Relaxed structures: Ge/In0.0625Al0.6875Ga0.25As0.0625P0.75Sb0.1875 on GaAs(110)

Each layer is strained to the substrate's lattice, and an alloy is one quasirandom cell.

Bulk In0.0625Al0.6875Ga0.25As0.0625P0.75Sb0.1875, strained in its (110) plane (11 Al, 1 As, 4 Ga, 1 In, 12 P and 3 Sb atoms), relaxed in r2SCAN+rVV10:
32
Lattice="7.9917 0 0 0 11.302 0 0 0 7.9303" pbc="T T T"
Ga 4.037 5.612 0.844
Al 7.945 5.576 0.849
Al 0.003 11.216 0.826
As 2.021 4.203 0.929
P 5.966 4.2 0.92
P 2.012 9.945 0.917
P 5.98 9.953 0.911
Ga 3.991 0.035 0.958
Sb 4.016 7.165 2.901
P 4.005 1.403 2.981
Sb 7.985 1.373 2.963
Al 2.12 2.864 3.002
Al 5.875 2.898 2.953
Sb 7.979 7.076 2.989
Ga 1.979 8.723 2.961
Al 6.023 8.776 2.973
Ga 3.998 0.027 4.992
P 1.924 4.11 5.021
P 6.065 4.109 5.012
P 2.022 9.926 5.027
P 5.97 9.938 5.042
Al 7.99 5.525 5.1
In 3.994 5.562 5.1
Al 7.99 11.213 5.117
P 4 1.409 6.934
P 7.985 1.394 6.944
Al 1.994 2.7 6.918
Al 5.995 2.736 6.948
P 7.985 7.074 6.928
Al 5.982 8.467 6.948
P 4.002 7.161 7.02
Al 2.011 8.461 6.953

A superlattice of the two layers (22 Al, 2 As, 8 Ga, 64 Ge, 2 In, 24 P and 6 Sb atoms), relaxed in r2SCAN:
128
Lattice="7.9917 0 0 0 11.302 0 0 0 31.8479" pbc="T T T"
Ge 1.997 4.266 0.914
Ge 5.995 4.264 0.902
Ge 1.981 9.909 0.915
Ge 6.011 9.906 0.923
Ge 3.997 0.019 0.964
Ge 7.991 0.037 1.05
Ge 0 5.702 0.99
Ge 3.996 5.692 1.053
Ge 3.995 1.512 2.935
Ge -0.001 1.531 2.984
Ge 2.001 2.943 2.973
Ge 5.99 2.943 2.967
Ge 3.995 7.162 3.002
Ge 7.991 7.168 2.962
Ge 2.001 8.583 2.974
Ge 5.989 8.583 2.979
Ge 3.995 0.097 4.949
Ge 7.99 0.097 4.967
Ge 2 4.33 4.986
Ge 5.99 4.33 4.985
Ge 3.995 5.745 4.986
Ge 7.991 5.743 4.959
Ge 1.996 9.983 4.981
Ge 5.993 9.983 4.983
Ge 3.994 1.504 6.962
Ge 7.99 1.504 6.963
Ge 1.996 2.916 6.982
Ge 5.993 2.917 6.986
Ge 3.995 7.161 6.971
Ge 7.99 7.157 6.962
Ge 1.997 8.574 6.988
Ge 5.992 8.574 6.987
Ge 3.994 0.099 8.973
Ge 7.99 0.094 8.956
Ge 1.998 4.327 8.983
Ge 5.991 4.327 8.993
Ge 3.994 5.742 8.955
Ge 7.99 5.741 8.96
Ge 1.996 9.985 8.996
Ge 5.992 9.984 8.992
Ge 0 1.504 10.945
Ge 3.993 7.158 10.937
Ge 3.992 1.503 10.985
Ge 1.994 2.923 10.994
Ge 5.995 2.919 11.008
Ge -0.001 7.155 10.954
Ge 1.996 8.57 11.004
Ge 5.992 8.565 10.994
Ge 7.988 0.102 12.935
Ge 3.995 5.759 12.922
Ge 3.997 0.082 12.986
Ge 1.991 4.351 12.993
Ge 5.998 4.351 13.012
Ge 7.99 5.786 12.972
Ge 1.991 9.976 13.026
Ge 5.999 9.979 13.003
Ge 1.998 2.832 14.927
Ge 4.005 7.102 14.942
Ge 3.998 1.444 15.013
Ge 7.988 1.44 14.959
Ge 5.992 2.859 14.98
Ge 7.981 7.097 15.039
Ge 2.007 8.517 15.029
Ge 5.984 8.534 15.001
Ga 4.046 5.549 16.782
Al 0.004 11.151 16.811
Al 7.937 5.482 16.897
P 5.969 9.919 16.947
Ga 3.99 0.018 16.997
P 5.956 4.14 16.983
As 2.03 4.158 16.988
P 2.022 9.906 16.968
Sb 4.018 7.079 18.87
P 4.005 1.311 19.048
Sb 7.985 1.272 18.977
Al 2.123 2.754 19.028
Al 5.873 2.789 18.985
Sb 7.978 6.997 19.023
Ga 1.983 8.63 18.979
Al 6.02 8.687 18.984
P 1.925 4.033 21.024
P 6.068 4.032 21.018
P 2.024 9.836 21.042
Ga 3.999 11.235 21.032
Al -0.001 5.442 21.126
In 3.997 5.489 21.088
P 5.972 9.848 21.053
Al 0 11.121 21.137
Al 1.994 2.621 22.919
Al 5.998 2.654 22.947
P 4.001 1.331 22.952
P 7.987 1.311 22.959
P 7.987 6.988 22.951
P 4.004 7.07 23.03
Al 2.012 8.37 22.955
Al 5.984 8.376 22.95
P 5.971 4.117 24.839
Ga 4.041 5.527 24.795
Al 7.946 5.493 24.799
P 2.013 9.861 24.832
P 5.981 9.869 24.829
Al 0.004 11.133 24.775
As 2.02 4.122 24.856
Ga 3.992 11.251 24.889
P 4.006 1.318 26.899
Sb 7.986 1.284 26.926
Al 2.123 2.771 26.912
Al 5.875 2.806 26.851
Sb 7.977 6.994 26.942
Sb 4.018 7.074 26.869
Ga 1.98 8.635 26.861
Al 6.023 8.693 26.881
P 1.931 4.016 28.92
P 6.061 4.017 28.892
P 2.025 9.845 28.905
P 5.969 9.86 28.935
Ga 3.995 11.249 28.906
Al 0 5.402 29.032
In 3.996 5.471 29.089
Al 0.003 11.116 29.086
P 3.995 1.353 30.837
Al 6.006 2.673 30.834
P 0.001 6.981 30.827
Al 1.988 8.387 30.805
Al 6.005 8.383 30.817
P 0.002 1.319 30.92
Al 1.987 2.674 30.856
P 3.995 7.095 31.007
